Relaxed surfaces of Lu5Bi3S12 (C2)

Miller indices refer to the conventional cell with roughly a = 7.8 Å, b = 23.4 Å, c = 6.8 Å, beta = 125.4°. A slab's termination, or an adsorbate's site, needn't be the most stable one. Unless it was free, the lattice is the bulk crystal's, which may come from another functional.

A (10-1) slab (12 Bi, 20 Lu and 48 S atoms), relaxed in r2SCAN+rVV10:
80
Lattice="6.7644 0 0 0 23.5488 0 0 0 27.9234" pbc="T T F"
S 1.252 12.646 7.542
S 1.493 4.639 7.626
S 4.634 14.85 7.573
S 0.922 8.797 7.728
S 5.158 18.764 7.692
S 4.544 10.607 7.764
Bi 2.091 6.809 8.91
Bi 5.708 12.795 8.941
Bi 2.334 14.598 8.925
Lu 2.294 10.713 9.059
Lu 5.46 16.748 9.223
Lu 2.249 3.11 9.435
Lu 5.693 9.028 9.436
Lu 5.509 20.382 9.47
S 3.251 12.894 10.629
S 3.463 1.028 10.72
S 3.4 8.949 10.749
S 6.645 14.887 10.694
S 0.129 3.048 10.831
S 3.363 4.856 10.841
S 0.189 6.941 10.795
S 0.178 10.757 10.789
S 3.449 16.623 10.811
S 6.676 22.345 10.838
S 6.758 18.66 10.877
S 3.345 20.668 10.872
Lu 4.557 14.657 12.221
Lu 1.319 8.939 12.289
Bi 1.119 1.001 12.387
Lu 1.214 4.997 12.411
Bi 4.455 18.636 12.442
Lu 4.517 22.58 12.404
Bi 4.492 2.962 12.468
Lu 1.05 20.526 12.471
S 2.364 6.966 13.809
S 2.307 22.422 13.84
S 2.189 2.974 13.937
S 5.68 12.724 13.915
S 5.469 16.541 13.937
S 5.671 0.95 14.008
S 5.882 4.767 13.987
S 5.789 8.92 13.972
S 2.398 14.748 13.986
S 5.562 20.694 13.951
S 2.28 10.648 14.084
S 2.223 18.74 14.115
Bi 0.132 6.861 15.481
Lu 3.537 8.752 15.452
Lu 0.07 10.805 15.519
Bi 3.468 12.776 15.536
Bi 0.095 14.736 15.455
Lu 3.373 16.772 15.512
Lu 3.268 20.713 15.634
Lu 0.03 2.882 15.703
S 4.593 6.886 17.046
S 1.138 4.848 17.112
S 1.242 8.894 17.052
S 4.676 10.571 17.085
S 4.458 14.822 17.093
S 1.224 16.63 17.082
S 4.399 18.716 17.128
S 4.409 22.531 17.134
S 4.707 3.113 17.23
S 1.124 12.802 17.204
S 1.187 20.723 17.175
S 1.336 1.12 17.294
Lu 5.842 8.608 18.453
Lu 2.338 14.884 18.488
Lu 5.659 20.803 18.488
Lu 5.891 4.973 18.7
Lu 2.293 22.487 18.864
Bi 5.643 1.021 18.983
Bi 2.253 2.824 18.999
Bi 2.496 18.584 19.014
S 6.194 6.989 20.232
S 3.665 20.572 20.195
S 0.043 22.381 20.16
S 3.094 16.413 20.297
S 3.336 0.872 20.382
S 6.717 3.076 20.35

A (001) slab (6 Bi, 10 Lu and 24 S atoms), relaxed in r2SCAN+rVV10 with the first 20 atoms held:
40
Lattice="7.7871 0 0 -3.8935 11.7744 0 0 0 23.6896" pbc="T T F"
S 0.079 1.161 10.363
S 4.013 4.811 10.418
S -0.058 8.767 10.401
Lu 5.866 2.882 10.468
Lu 1.972 3.027 10.468
S -0.069 4.811 10.518
Lu -1.921 6.808 10.468
S 4.002 8.767 10.536
Bi -1.921 10.766 10.468
S 3.865 1.161 10.574
S -2.006 6.981 13.115
Lu 3.944 0.967 13.216
S 2.05 2.869 13.216
S 5.839 2.869 13.216
Bi 3.944 4.837 13.216
Bi 0.051 8.805 13.216
Lu 3.944 8.891 13.216
S 1.982 10.792 13.168
S 2.107 6.981 13.317
S -1.881 10.792 13.264
S 1.698 7.15 7.291
S 1.991 10.819 7.602
S -1.979 10.828 7.655
S 5.958 2.835 7.816
S 1.865 2.859 7.837
Bi 0.003 4.75 7.837
Bi 3.628 8.784 7.795
Lu 0.004 8.998 7.846
Lu 0.005 0.977 7.851
S -1.807 7.042 7.861
S 4.019 1.269 15.846
Lu 1.889 2.874 15.801
Lu 5.994 3.11 15.797
Lu 1.949 6.81 15.836
S 3.844 8.742 15.86
S 0.19 8.753 15.93
Bi 2.109 10.684 15.869
S 0.195 4.839 16.131
S 3.813 4.802 16.063
S -0.08 1.281 16.287

A (001) slab (9 Bi, 15 Lu and 36 S atoms), relaxed in r2SCAN+rVV10 with the first 20 atoms held:
60
Lattice="7.7871 0 0 -3.8935 11.7744 0 0 0 29.185" pbc="T T F"
S -2.006 6.981 13.115
Lu 3.944 0.967 13.216
S 2.05 2.869 13.216
S 5.839 2.869 13.216
Bi 3.944 4.837 13.216
Bi 0.051 8.805 13.216
Lu 3.944 8.891 13.216
S 1.982 10.792 13.168
S 2.107 6.981 13.317
S -1.881 10.792 13.264
S 4.024 1.161 15.858
S 0.17 4.811 15.914
S 3.886 8.767 15.896
Lu 2.023 2.882 15.964
Lu 5.916 3.027 15.964
S 3.876 4.811 16.014
Lu 2.023 6.808 15.964
S 0.159 8.767 16.031
Bi 2.023 10.766 15.964
S 0.022 1.161 16.07
S 1.711 7.112 7.309
S 1.993 10.788 7.614
Bi 0.005 4.689 7.75
S -1.958 10.811 7.665
S 1.849 2.782 7.827
S 5.956 2.769 7.815
S -1.785 7.033 7.814
Bi 3.646 8.749 7.759
Lu 0.037 8.973 7.869
Lu -0.014 0.916 7.966
Lu 5.858 2.876 10.449
Lu 2.005 2.998 10.436
S -0.029 4.843 10.372
S 4.024 4.804 10.421
Lu -1.952 6.822 10.4
S -0.04 8.755 10.432
Bi -1.908 10.773 10.43
S 0.075 1.113 10.518
S 3.97 8.746 10.48
S 3.882 1.132 10.587
S 1.927 6.969 18.635
Lu 0.075 0.953 18.749
S 1.986 2.864 18.659
S 5.961 2.866 18.652
Bi 0.078 4.866 18.7
S -1.778 6.946 18.732
Lu 0.099 8.885 18.785
S 2.042 10.798 18.801
Bi 3.928 8.79 18.914
S -1.829 10.842 18.944
Lu 5.798 2.85 21.246
Lu 2.122 3.089 21.241
Lu -1.907 6.747 21.281
S 0.145 1.264 21.36
S -0.024 8.682 21.413
S -0.061 4.772 21.541
S 4.116 8.678 21.549
S 4.107 4.806 21.582
Bi -1.722 10.665 21.554
S 3.831 1.261 21.786
